Relaxed structures from a DFT study of the reaction H2O* → OH* + H* on Mo(110) precovered with 10.7 O per nm²

They can include metastable forms and reference structures, such as a clean host or a free molecule. Learned potentials proposed many of the starting structures, and made any amorphous part.

A slab (Mo64O12), relaxed in rev-vdW-DF2 with the first 32 atoms held:
76
Lattice="10.9074 0 0 -3.6358 10.2836 0 0 0 22.5" pbc="T T F"
Mo 0 0 6
Mo 2.727 0 6
Mo 5.454 0 6
Mo 8.181 0 6
Mo -0.909 2.571 6
Mo 1.818 2.571 6
Mo 4.545 2.571 6
Mo 7.272 2.571 6
Mo -1.818 5.142 6
Mo 0.909 5.142 6
Mo 3.636 5.142 6
Mo 6.363 5.142 6
Mo -2.727 7.713 6
Mo 0 7.713 6
Mo 2.727 7.713 6
Mo 5.454 7.713 6
Mo 0.909 1.285 8.226
Mo 3.636 1.285 8.226
Mo 6.363 1.285 8.226
Mo 9.089 1.285 8.226
Mo 0 3.856 8.226
Mo 2.727 3.856 8.226
Mo 5.454 3.856 8.226
Mo 8.181 3.856 8.226
Mo -0.909 6.427 8.226
Mo 1.818 6.427 8.226
Mo 4.545 6.427 8.226
Mo 7.272 6.427 8.226
Mo -1.818 8.998 8.226
Mo 0.909 8.998 8.226
Mo 3.636 8.998 8.226
Mo 6.363 8.998 8.226
Mo 1.85 2.548 10.441
Mo 7.297 2.556 10.447
Mo 0.933 5.12 10.438
Mo -0.889 2.562 10.457
Mo 4.571 2.559 10.471
Mo -1.798 5.123 10.487
Mo 3.663 5.117 10.5
Mo 6.389 5.115 10.467
Mo -2.689 7.686 10.483
Mo 0.016 7.697 10.47
Mo 2.751 7.697 10.48
Mo 5.485 7.691 10.453
Mo -3.622 10.274 10.496
Mo -0.882 10.273 10.472
Mo 1.842 10.276 10.497
Mo 4.561 10.267 10.464
Mo 0.127 3.758 12.626
Mo 0.949 1.201 12.661
Mo 6.405 1.214 12.671
Mo 9.079 1.262 12.746
Mo 5.615 3.725 12.719
Mo 8.268 3.823 12.669
Mo 2.747 3.853 12.697
Mo -0.751 6.352 12.733
Mo 1.907 6.404 12.658
Mo 4.658 6.381 12.668
Mo 7.323 6.412 12.745
Mo -1.7 8.937 12.716
Mo 0.987 8.945 12.724
Mo 3.784 8.888 12.723
Mo 6.444 8.955 12.667
Mo 3.64 1.278 12.754
O 10.449 0.295 13.85
O 9.643 2.912 13.844
O 3.232 5.47 13.831
O 2.235 0.336 13.902
O 5.025 0.327 13.872
O 7.716 0.267 13.888
O 4.107 2.921 13.87
O 5.937 5.419 13.874
O 8.729 5.421 13.85
O -0.407 7.976 13.906
O 2.343 7.987 13.874
O 7.726 8.039 13.886
